Relaxed structures: Pmc21 AlGaN2(010) [wurtzite (10-10)] on C2/m As2Te3(100)

5 cells of AlGaN2(010) on 2 of As2Te3(100), with [201] along [010]; the film is strained by +1.5% and −0.6% in the plane and −0.1% along its normal. The learned potential PET-MAD placed the film on the substrate, for up to three pairs of terminations. DFT then relaxed up to 6 Å on each side of the interface, with the rest of the substrate held and the rest of the film rigid, and the same atoms of each slab alone.

The strained slab of Pmc21 AlGaN2(010) [wurtzite (10-10)] alone (40 Al, 40 Ga and 80 N atoms), relaxed in r2SCAN+rVV10:
160
Lattice="-8.0433 0 0 -4.0217 -10.0225 0 0 0 33.6" pbc="T T F"
N -6.243 -8.449 6.929
N -3.83 -6.445 6.929
N -9.461 -4.44 6.929
N -7.048 -2.436 6.929
N -4.635 -0.431 6.929
Ga -5.125 -9.855 7.126
Ga -10.756 -7.851 7.126
Ga -8.343 -5.846 7.126
Ga -5.93 -3.842 7.126
Ga -3.517 -1.837 7.126
Al -7.825 -8.996 7.675
Al -5.412 -6.992 7.675
Al -2.999 -4.987 7.675
Al -8.629 -2.983 7.675
Al -6.216 -0.978 7.675
N -11.421 -9.509 7.78
N -9.008 -7.505 7.781
N -6.595 -5.5 7.78
N -4.182 -3.496 7.78
N -1.769 -1.491 7.78
N -7.417 -9.495 9.524
N -5.004 -7.49 9.524
N -2.591 -5.486 9.524
N -8.222 -3.481 9.524
N -5.809 -1.477 9.524
Al -3.823 -8.969 9.596
Al -9.453 -6.964 9.596
Al -7.04 -4.96 9.596
Al -4.627 -2.955 9.596
Al -2.214 -0.951 9.596
Ga -9.039 -9.992 10.443
N -10.269 -8.442 10.426
Ga -6.626 -7.987 10.443
N -7.856 -6.438 10.426
Ga -4.213 -5.983 10.443
N -5.443 -4.433 10.426
Ga -1.8 -3.978 10.443
N -3.03 -2.429 10.426
Ga -7.43 -1.974 10.443
N -0.617 -0.424 10.426
Ga -5.025 -9.979 12.279
N -6.255 -8.437 12.312
Ga -10.656 -7.974 12.279
N -3.842 -6.433 12.312
Ga -8.243 -5.97 12.279
N -9.472 -4.428 12.312
Ga -5.83 -3.965 12.279
N -7.059 -2.424 12.312
Ga -3.417 -1.961 12.279
N -4.646 -0.419 12.312
N -11.442 -9.485 13.219
Al -7.843 -8.972 13.181
N -9.029 -7.481 13.219
Al -5.43 -6.967 13.181
N -6.616 -5.476 13.219
Al -3.017 -4.963 13.181
N -4.203 -3.471 13.219
Al -8.647 -2.958 13.181
N -1.79 -1.467 13.219
Al -6.234 -0.954 13.181
N -7.418 -9.486 14.945
N -5.006 -7.482 14.945
N -2.593 -5.477 14.945
N -8.223 -3.473 14.945
N -5.81 -1.468 14.945
Al -3.821 -8.973 14.984
Al -9.452 -6.969 14.984
Al -7.039 -4.964 14.984
Al -4.626 -2.96 14.984
Al -2.213 -0.955 14.984
Ga -9.047 -9.978 15.885
N -10.277 -8.438 15.854
Ga -6.634 -7.974 15.885
N -7.864 -6.434 15.854
Ga -4.221 -5.969 15.885
N -5.451 -4.429 15.854
Ga -1.808 -3.965 15.885
N -3.038 -2.425 15.854
Ga -7.438 -1.96 15.885
N -0.625 -0.42 15.854
Ga -5.025 -9.979 17.71
N -6.255 -8.437 17.742
Ga -10.656 -7.974 17.71
N -3.842 -6.433 17.742
Ga -8.243 -5.97 17.71
N -9.472 -4.428 17.742
Ga -5.83 -3.965 17.71
N -7.059 -2.424 17.742
Ga -3.417 -1.961 17.71
N -4.646 -0.419 17.742
Al -7.843 -8.972 18.612
Al -5.43 -6.967 18.612
Al -3.017 -4.963 18.612
Al -8.647 -2.958 18.612
Al -6.234 -0.954 18.612
N -11.442 -9.485 18.65
N -9.029 -7.481 18.65
N -6.616 -5.476 18.65
N -4.203 -3.471 18.65
N -1.79 -1.467 18.65
N -7.418 -9.486 20.376
Al -3.821 -8.973 20.415
N -5.006 -7.482 20.376
Al -9.452 -6.969 20.415
N -2.593 -5.477 20.376
Al -7.039 -4.964 20.415
N -8.223 -3.473 20.376
Al -4.626 -2.96 20.415
N -5.81 -1.468 20.376
Al -2.213 -0.955 20.415
Ga -9.047 -9.978 21.316
N -10.277 -8.438 21.284
Ga -6.634 -7.974 21.316
N -7.864 -6.434 21.284
Ga -4.221 -5.969 21.316
N -5.451 -4.429 21.284
Ga -1.808 -3.965 21.316
N -3.038 -2.425 21.284
Ga -7.438 -1.96 21.316
N -0.625 -0.42 21.284
Ga -5.015 -9.994 23.151
N -6.245 -8.443 23.171
Ga -10.645 -7.989 23.151
N -3.832 -6.438 23.171
Ga -8.232 -5.985 23.151
N -9.462 -4.434 23.171
Ga -5.819 -3.98 23.151
N -7.049 -2.429 23.171
Ga -3.406 -1.976 23.151
N -4.636 -0.424 23.171
Al -7.844 -8.966 23.993
Al -5.431 -6.961 23.993
Al -3.018 -4.957 23.993
Al -8.649 -2.952 23.993
Al -6.236 -0.948 23.993
N -11.44 -9.492 24.077
N -9.027 -7.488 24.077
N -6.614 -5.483 24.077
N -4.201 -3.479 24.077
N -1.788 -1.474 24.077
N -7.402 -9.502 25.812
N -4.989 -7.497 25.812
N -2.576 -5.493 25.812
N -8.206 -3.488 25.812
N -5.793 -1.484 25.812
Al -3.805 -8.989 25.918
Al -9.436 -6.984 25.918
Al -7.023 -4.98 25.918
Al -4.61 -2.975 25.918
Al -2.197 -0.971 25.918
Ga -9.151 -9.845 26.459
Ga -6.738 -7.841 26.459
Ga -4.325 -5.836 26.459
Ga -1.912 -3.832 26.459
Ga -7.543 -1.827 26.459
N -10.271 -8.44 26.671
N -7.858 -6.435 26.671
N -5.445 -4.431 26.671
N -3.032 -2.426 26.671
N -0.619 -0.422 26.671
